Relaxed structures from a DFT study of interstitial F at the coincidence interface of C54 TiSi2(001) with Si-terminated 3C-SiC(111)

They can include metastable forms and reference structures, such as a clean host or a free molecule. Learned potentials proposed many of the starting structures, and made any amorphous part.

A slab (C28FSi70Ti21, net moment 1 μB), relaxed in r2SCAN with the first 23 atoms held:
120
Lattice="7.1153 4.1324 0 -7.1577 4.1324 0 0 0 36.32" pbc="T T F"
Si 2.013 2.316 14.02
Si -1.06 2.913 13.993
Si 0.956 5.28 13.977
Si -2.12 5.855 14.02
Si -0.066 8.226 14.012
Si -4.133 3.515 14.056
Si 4.022 4.667 14.057
C -3.802 5.279 14.547
C 0.277 1.771 14.618
C -0.731 4.649 14.614
C -2.76 2.281 14.693
C 5.426 3.492 14.686
C 2.333 4.121 14.692
C 1.263 7.054 14.693
Ti -1.344 1.059 16.422
Si 0.933 2.021 16.514
Si -1.376 4.418 16.481
Ti 0.907 5.341 16.52
Si -3.173 2.805 16.6
Si 2.775 3.618 16.587
Si -6.112 3.726 16.58
Si -1.448 6.82 16.588
Ti -3.806 5.271 16.728
Si 2.006 2.318 6.502
Si -1.057 2.916 6.504
Si -4.112 3.499 6.499
Si 4.035 4.677 6.501
Si 0.969 5.273 6.504
Si -2.089 5.854 6.5
Si -0.062 8.226 6.503
C 0.304 1.733 7.103
C -2.753 2.315 7.102
C 5.397 3.494 7.097
C 2.332 4.092 7.099
C -0.728 4.682 7.11
C -3.79 5.271 7.101
C 1.302 7.045 7.101
Si 0.304 1.728 9.001
Si -2.756 2.318 8.999
Si 5.394 3.498 8.995
Si 2.331 4.09 8.997
Si -0.733 4.682 9.002
Si -3.791 5.273 8.999
Si 1.302 7.043 9
C -1.395 1.134 9.616
C 3.695 2.912 9.617
C 0.629 3.502 9.614
C -2.433 4.091 9.619
C -5.487 4.681 9.621
C 2.664 5.857 9.62
C -0.396 6.454 9.614
Si -1.398 1.134 11.506
Si 3.695 2.909 11.511
Si 0.625 3.494 11.5
Si -2.439 4.093 11.511
Si -5.484 4.683 11.516
Si 2.671 5.859 11.511
Si -0.405 6.46 11.501
C 1.986 2.336 12.121
C -1.083 2.905 12.113
C -4.131 3.482 12.143
C 0.964 5.272 12.117
C -2.089 5.869 12.121
C -0.07 8.229 12.126
C 4.029 4.672 12.152
Ti -0.232 3.201 18.56
Si -0.166 0.463 18.715
Si -2.612 1.709 18.678
Ti -4.901 3.177 18.685
Ti 4.453 3.219 18.678
Si 2.183 4.671 18.695
Si -0.289 5.938 18.74
Si 2.098 1.778 18.828
Si -2.562 4.633 18.829
Si -0.265 1.81 20.803
Ti -2.599 3.166 20.842
Si -0.192 4.578 20.812
Ti 2.148 3.229 20.86
Si -4.975 4.565 20.863
Si 4.582 4.583 20.861
Si 2.09 5.944 20.863
Si -2.637 5.97 20.866
Ti -0.244 7.333 20.862
Ti 0.964 1.132 22.969
Si -1.366 2.547 22.969
Si 3.364 2.518 22.981
Si -3.822 3.869 22.974
Si 0.916 3.865 22.994
Si 5.683 3.861 22.974
Ti -1.422 5.254 22.975
Ti 3.333 5.262 22.99
Si 0.981 6.646 22.988
Ti -1.403 1.138 25.073
Si -3.784 2.542 25.1
Si 1.001 2.527 25.105
Si -6.219 3.853 25.099
Si -1.485 3.867 25.124
Si 3.329 3.856 25.103
Ti -3.799 5.265 25.113
Ti 0.942 5.258 25.149
Si -1.387 6.653 25.117
Si -0.143 0.589 27.175
Si -2.618 1.823 27.177
Ti 4.535 3.178 27.234
Si 2.131 1.791 27.264
Ti -5.042 3.153 27.287
Ti -0.232 3.195 27.255
Si 2.179 4.531 27.264
Si -2.669 4.607 27.338
Si -0.391 5.824 27.288
Si 0.041 7.394 29.092
Si 4.684 4.703 29.209
Si -4.523 4.674 29.276
Si 2.311 5.739 29.348
Ti -2.531 3.079 29.389
Si -0.129 1.863 29.482
Ti 2.257 3.152 29.495
Ti -2.168 5.994 29.607
Si -0.144 4.279 29.69
F 3.737 2.725 30.911

A slab (C28FSi70Ti21, net moment 1 μB), relaxed in r2SCAN with the first 23 atoms held:
120
Lattice="7.1153 4.1324 0 -7.1577 4.1324 0 0 0 36.32" pbc="T T F"
Si 2.013 2.316 14.02
Si -1.06 2.913 13.993
Si 0.956 5.28 13.977
Si -2.12 5.855 14.02
Si -0.066 8.226 14.012
Si -4.133 3.515 14.056
Si 4.022 4.667 14.057
C -3.802 5.279 14.547
C 0.277 1.771 14.618
C -0.731 4.649 14.614
C -2.76 2.281 14.693
C 5.426 3.492 14.686
C 2.333 4.121 14.692
C 1.263 7.054 14.693
Ti -1.344 1.059 16.422
Si 0.933 2.021 16.514
Si -1.376 4.418 16.481
Ti 0.907 5.341 16.52
Si -3.173 2.805 16.6
Si 2.775 3.618 16.587
Si -6.112 3.726 16.58
Si -1.448 6.82 16.588
Ti -3.806 5.271 16.728
Si 2.005 2.318 6.502
Si -1.057 2.916 6.504
Si -4.112 3.499 6.499
Si 4.035 4.677 6.501
Si 0.969 5.273 6.504
Si -2.089 5.854 6.5
Si -0.063 8.226 6.503
C 0.304 1.733 7.103
C -2.753 2.316 7.102
C 5.397 3.494 7.097
C 2.332 4.092 7.099
C -0.728 4.682 7.11
C -3.79 5.271 7.101
C 1.301 7.045 7.101
Si 0.304 1.729 9.001
Si -2.756 2.318 8.999
Si 5.394 3.498 8.995
Si 2.331 4.09 8.997
Si -0.733 4.682 9.002
Si -3.792 5.273 8.999
Si 1.302 7.043 8.999
C -1.395 1.134 9.616
C 3.695 2.912 9.617
C 0.629 3.502 9.614
C -2.433 4.091 9.619
C -5.487 4.681 9.621
C 2.664 5.857 9.62
C -0.396 6.454 9.614
Si -1.398 1.134 11.506
Si 3.695 2.909 11.511
Si 0.625 3.494 11.5
Si -2.439 4.093 11.511
Si -5.484 4.683 11.516
Si 2.671 5.859 11.511
Si -0.405 6.46 11.501
C 1.986 2.335 12.121
C -1.083 2.905 12.113
C -4.131 3.482 12.143
C 0.964 5.272 12.117
C -2.089 5.869 12.121
C -0.07 8.229 12.126
C 4.029 4.672 12.152
Ti -0.231 3.203 18.56
Si -0.166 0.465 18.717
Si -2.612 1.712 18.68
Ti -4.9 3.178 18.684
Ti 4.453 3.221 18.679
Si 2.183 4.675 18.694
Si -0.29 5.942 18.738
Si 2.099 1.776 18.828
Si -2.562 4.631 18.831
Si -0.266 1.813 20.804
Ti -2.602 3.166 20.849
Si -0.199 4.583 20.807
Ti 2.145 3.232 20.853
Si -4.971 4.565 20.864
Si 4.579 4.583 20.865
Si 2.086 5.944 20.859
Si -2.64 5.971 20.866
Ti -0.249 7.335 20.864
Ti 0.968 1.139 22.968
Si -1.365 2.538 22.978
Si 3.361 2.524 22.974
Si -3.828 3.865 22.986
Si 0.912 3.875 22.975
Si 5.685 3.872 22.985
Ti -1.422 5.258 22.972
Ti 3.332 5.272 22.991
Si 0.986 6.661 22.981
Ti -1.416 1.133 25.115
Si -3.757 2.538 25.146
Si 0.973 2.55 25.079
Si -6.213 3.853 25.101
Si -1.481 3.855 25.12
Si 3.322 3.872 25.094
Ti -3.79 5.268 25.109
Ti 0.928 5.271 25.121
Si -1.393 6.649 25.119
Si -0.089 0.62 27.18
Si 2.099 1.819 27.201
Ti 4.479 3.13 27.215
Si 2.135 4.555 27.192
Si -2.587 1.765 27.318
Ti -4.983 3.207 27.323
Ti -0.228 3.221 27.272
Si -2.589 4.556 27.312
Si -0.334 5.881 27.273
Si 0.167 7.481 29.091
Si -4.228 4.924 29.203
Si 2.413 5.701 29.233
Ti 2.239 3.202 29.372
Ti -1.84 5.955 29.429
Si -0.082 1.844 29.483
Si 4.666 4.484 29.451
Ti -2.458 2.994 29.701
Si -0.015 4.257 29.74
F -2.777 3.002 31.466

A slab (C28FSi70Ti21, net moment 1 μB), relaxed in r2SCAN with the first 23 atoms held:
120
Lattice="7.1153 4.1324 0 -7.1577 4.1324 0 0 0 36.32" pbc="T T F"
Si 2.013 2.316 14.02
Si -1.06 2.913 13.993
Si 0.956 5.28 13.977
Si -2.12 5.855 14.02
Si -0.066 8.226 14.012
Si -4.133 3.515 14.056
Si 4.022 4.667 14.057
C -3.802 5.279 14.547
C 0.277 1.771 14.618
C -0.731 4.649 14.614
C -2.76 2.281 14.693
C 5.426 3.492 14.686
C 2.333 4.121 14.692
C 1.263 7.054 14.693
Ti -1.344 1.059 16.422
Si 0.933 2.021 16.514
Si -1.376 4.418 16.481
Ti 0.907 5.341 16.52
Si -3.173 2.805 16.6
Si 2.775 3.618 16.587
Si -6.112 3.726 16.58
Si -1.448 6.82 16.588
Ti -3.806 5.271 16.728
Si 2.006 2.318 6.502
Si -1.057 2.916 6.504
Si -4.112 3.499 6.5
Si 4.035 4.677 6.502
Si 0.969 5.273 6.504
Si -2.089 5.854 6.5
Si -0.063 8.226 6.503
C 0.304 1.733 7.103
C -2.753 2.316 7.102
C 5.397 3.494 7.097
C 2.332 4.092 7.099
C -0.728 4.682 7.11
C -3.79 5.271 7.101
C 1.302 7.045 7.101
Si 0.304 1.729 9.001
Si -2.756 2.318 8.999
Si 5.394 3.498 8.995
Si 2.331 4.09 8.997
Si -0.733 4.682 9.002
Si -3.791 5.273 8.999
Si 1.302 7.043 9
C -1.395 1.134 9.616
C 3.695 2.912 9.617
C 0.629 3.502 9.614
C -2.433 4.091 9.619
C -5.487 4.681 9.621
C 2.664 5.857 9.62
C -0.396 6.454 9.614
Si -1.398 1.134 11.506
Si 3.695 2.909 11.511
Si 0.625 3.494 11.5
Si -2.439 4.093 11.512
Si -5.484 4.683 11.516
Si 2.671 5.859 11.511
Si -0.405 6.46 11.501
C 1.986 2.336 12.121
C -1.083 2.905 12.113
C -4.131 3.482 12.143
C 0.964 5.272 12.117
C -2.089 5.869 12.121
C -0.07 8.229 12.126
C 4.029 4.672 12.152
Ti -0.231 3.202 18.558
Si -0.165 0.465 18.716
Si -2.612 1.711 18.679
Ti -4.899 3.178 18.684
Ti 4.454 3.22 18.678
Si 2.184 4.674 18.694
Si -0.288 5.94 18.74
Si 2.099 1.779 18.828
Si -2.561 4.634 18.83
Si -0.263 1.813 20.802
Ti -2.598 3.168 20.844
Si -0.192 4.581 20.809
Ti 2.15 3.231 20.857
Si -4.971 4.567 20.863
Si 4.582 4.585 20.863
Si 2.092 5.944 20.861
Si -2.636 5.971 20.867
Ti -0.244 7.334 20.863
Ti 0.967 1.134 22.97
Si -1.363 2.547 22.971
Si 3.364 2.524 22.979
Si -3.821 3.87 22.977
Si 0.922 3.87 22.984
Si 5.687 3.865 22.975
Ti -1.419 5.258 22.976
Ti 3.337 5.268 22.995
Si 0.987 6.653 22.982
Ti -1.399 1.131 25.077
Si -3.767 2.539 25.131
Si 0.988 2.541 25.096
Si -6.2 3.845 25.102
Si -1.477 3.861 25.121
Si 3.33 3.864 25.102
Ti -3.787 5.267 25.107
Ti 0.939 5.265 25.128
Si -1.384 6.656 25.128
Si -0.097 0.595 27.156
Si -2.601 1.782 27.203
Si 2.11 1.788 27.218
Si 2.134 4.544 27.226
Ti -4.984 3.193 27.333
Ti -0.245 3.19 27.278
Ti 4.505 3.165 27.25
Si -2.624 4.601 27.317
Si -0.367 5.852 27.275
Si 0.145 7.432 29.06
Si -4.281 4.873 29.276
Si 2.377 5.699 29.327
Ti -2.509 3.027 29.367
Ti 2.152 3.167 29.361
Si 4.63 4.563 29.387
Si -0.178 1.799 29.494
Ti -1.944 6.006 29.538
Si -0.131 4.206 29.767
F 4.622 3.444 30.853

A slab (C28FSi70Ti21, net moment 6 μB), relaxed in r2SCAN with the first 23 atoms held:
120
Lattice="7.1153 4.1324 0 -7.1577 4.1324 0 0 0 36.32" pbc="T T F"
Si 2.013 2.316 14.02
Si -1.06 2.913 13.993
Si 0.956 5.28 13.977
Si -2.12 5.855 14.02
Si -0.066 8.226 14.012
Si -4.133 3.515 14.056
Si 4.022 4.667 14.057
C -3.802 5.279 14.547
C 0.277 1.771 14.618
C -0.731 4.649 14.614
C -2.76 2.281 14.693
C 5.426 3.492 14.686
C 2.333 4.121 14.692
C 1.263 7.054 14.693
Ti -1.344 1.059 16.422
Si 0.933 2.021 16.514
Si -1.376 4.418 16.481
Ti 0.907 5.341 16.52
Si -3.173 2.805 16.6
Si 2.775 3.618 16.587
Si -6.112 3.726 16.58
Si -1.448 6.82 16.588
Ti -3.806 5.271 16.728
F -1.05 2.906 4.913
Si 2.007 2.321 6.498
Si -1.055 2.909 6.513
Si -4.118 3.501 6.498
Si 4.034 4.678 6.497
Si 0.973 5.273 6.499
Si -2.094 5.861 6.495
Si -0.061 8.219 6.5
C 0.296 1.738 7.099
C -2.74 2.324 7.096
C 5.397 3.497 7.104
C 2.335 4.092 7.106
C -0.731 4.667 7.094
C -3.792 5.272 7.106
C 1.302 7.042 7.111
Si 0.305 1.727 8.999
Si -2.756 2.319 8.997
Si 5.393 3.499 8.997
Si 2.333 4.089 9
Si -0.733 4.682 8.995
Si -3.791 5.273 9
Si 1.302 7.042 9.003
C -1.395 1.135 9.618
C 3.696 2.912 9.62
C 0.629 3.503 9.614
C -2.432 4.092 9.619
C -5.488 4.682 9.621
C 2.666 5.857 9.62
C -0.397 6.451 9.612
Si -1.398 1.135 11.507
Si 3.695 2.909 11.512
Si 0.625 3.494 11.499
Si -2.438 4.093 11.511
Si -5.485 4.684 11.516
Si 2.672 5.859 11.511
Si -0.405 6.459 11.5
C 1.986 2.336 12.121
C -1.083 2.905 12.113
C -4.131 3.483 12.142
C 0.965 5.272 12.116
C -2.089 5.869 12.121
C -0.07 8.228 12.125
C 4.029 4.672 12.153
Ti -0.23 3.203 18.558
Si -0.165 0.467 18.717
Si -2.611 1.713 18.68
Ti -4.9 3.178 18.683
Ti 4.455 3.221 18.679
Si 2.185 4.675 18.694
Si -0.289 5.941 18.739
Si 2.101 1.777 18.828
Si -2.561 4.631 18.83
Si -0.264 1.815 20.803
Si -0.194 4.581 20.808
Ti -2.6 3.167 20.85
Ti 2.148 3.232 20.854
Si -4.97 4.565 20.863
Si 4.581 4.584 20.863
Si 2.09 5.944 20.858
Si -2.636 5.971 20.866
Ti -0.246 7.336 20.861
Ti 0.969 1.14 22.968
Si -1.363 2.541 22.978
Si 3.364 2.523 22.975
Si -3.822 3.868 22.986
Si 0.917 3.87 22.978
Si 5.688 3.87 22.978
Ti -1.418 5.256 22.973
Ti 3.334 5.271 22.991
Si 0.988 6.66 22.976
Ti -1.407 1.126 25.1
Si -3.754 2.537 25.136
Si 0.979 2.548 25.098
Si -6.2 3.854 25.096
Si -1.467 3.858 25.127
Si 3.318 3.867 25.092
Ti -3.788 5.274 25.107
Ti 0.938 5.271 25.116
Si -1.384 6.649 25.115
Si -0.078 0.6 27.163
Si 2.103 1.796 27.226
Ti 4.486 3.133 27.209
Si 2.123 4.552 27.215
Si -2.597 1.73 27.265
Ti -4.97 3.205 27.317
Ti -0.241 3.207 27.299
Si -2.606 4.584 27.294
Si -0.328 5.883 27.257
Si 0.168 7.461 29.084
Si -4.216 4.894 29.258
Si 2.445 5.722 29.261
Ti -2.442 3.017 29.393
Ti 2.238 3.196 29.378
Ti -1.846 5.94 29.422
Si -0.097 1.802 29.497
Si 4.68 4.486 29.457
Si -0.057 4.171 29.826

A slab (C28FSi70Ti21, net moment 7 μB), relaxed in r2SCAN with the first 23 atoms held:
120
Lattice="7.1153 4.1324 0 -7.1577 4.1324 0 0 0 36.32" pbc="T T F"
Si 2.013 2.316 14.02
Si -1.06 2.913 13.993
Si 0.956 5.28 13.977
Si -2.12 5.855 14.02
Si -0.066 8.226 14.012
Si -4.133 3.515 14.056
Si 4.022 4.667 14.057
C -3.802 5.279 14.547
C 0.277 1.771 14.618
C -0.731 4.649 14.614
C -2.76 2.281 14.693
C 5.426 3.492 14.686
C 2.333 4.121 14.692
C 1.263 7.054 14.693
Ti -1.344 1.059 16.422
Si 0.933 2.021 16.514
Si -1.376 4.418 16.481
Ti 0.907 5.341 16.52
Si -3.173 2.805 16.6
Si 2.775 3.618 16.587
Si -6.112 3.726 16.58
Si -1.448 6.82 16.588
Ti -3.806 5.271 16.728
Si 2.005 2.319 6.497
Si -1.055 2.909 6.499
Si -4.116 3.5 6.497
Si 4.033 4.681 6.497
Si 0.971 5.271 6.498
Si -2.091 5.861 6.495
Si -0.061 8.222 6.499
C 0.308 1.728 7.105
C -2.754 2.319 7.103
C 5.396 3.499 7.1
C 2.334 4.09 7.102
C -0.729 4.681 7.101
C -3.789 5.272 7.102
C 1.302 7.042 7.105
Si 0.305 1.727 9.002
Si -2.756 2.319 8.999
Si 5.393 3.499 8.996
Si 2.332 4.089 8.998
Si -0.733 4.682 8.997
Si -3.791 5.272 8.999
Si 1.302 7.042 9.001
C -1.395 1.135 9.617
C 3.696 2.911 9.618
C 0.629 3.503 9.613
C -2.432 4.092 9.618
C -5.486 4.681 9.623
C 2.664 5.856 9.621
C -0.397 6.453 9.613
Si -1.398 1.135 11.507
Si 3.695 2.909 11.511
Si 0.625 3.494 11.499
Si -2.438 4.093 11.511
Si -5.484 4.683 11.517
Si 2.671 5.859 11.512
Si -0.405 6.46 11.5
C 1.986 2.336 12.121
C -1.083 2.905 12.113
C -4.131 3.482 12.143
C 0.964 5.272 12.117
C -2.089 5.869 12.121
C -0.07 8.229 12.125
C 4.029 4.672 12.152
Ti -0.232 3.201 18.56
Si -0.165 0.464 18.715
Si -2.611 1.71 18.678
Ti -4.901 3.177 18.685
Ti 4.453 3.219 18.678
Si 2.183 4.672 18.695
Si -0.288 5.939 18.74
Si 2.098 1.779 18.828
Si -2.562 4.633 18.829
Si -0.264 1.811 20.802
Ti -2.599 3.166 20.842
Si -0.192 4.579 20.811
Ti 2.148 3.23 20.86
Si -4.974 4.565 20.863
Si 4.583 4.583 20.861
Si 2.09 5.945 20.863
Si -2.637 5.97 20.866
Ti -0.244 7.333 20.862
Ti 0.964 1.133 22.969
Si -1.365 2.548 22.969
Si 3.365 2.518 22.981
Si -3.821 3.87 22.974
Si 0.916 3.866 22.994
Si 5.684 3.862 22.974
Ti -1.421 5.255 22.975
Ti 3.334 5.263 22.99
Si 0.982 6.647 22.988
Ti -1.402 1.139 25.073
Si -3.783 2.542 25.1
Si 1.002 2.528 25.105
Si -6.219 3.854 25.099
Si -1.484 3.868 25.124
Si 3.329 3.856 25.103
Ti -3.798 5.265 25.113
Ti 0.943 5.258 25.149
Si -1.386 6.654 25.117
Si -0.142 0.589 27.176
Si -2.617 1.824 27.177
Ti 4.535 3.179 27.233
Si 2.132 1.791 27.264
Ti -5.04 3.153 27.286
Ti -0.231 3.196 27.255
Si 2.18 4.533 27.264
Si -2.669 4.608 27.338
Si -0.39 5.825 27.288
Si 0.045 7.393 29.092
Si 4.683 4.704 29.209
Si -4.522 4.674 29.276
Si 2.312 5.742 29.349
Ti -2.529 3.08 29.389
Si -0.128 1.864 29.482
Ti 2.259 3.153 29.494
Ti -2.164 5.994 29.605
Si -0.142 4.28 29.69
F 3.74 2.722 30.91
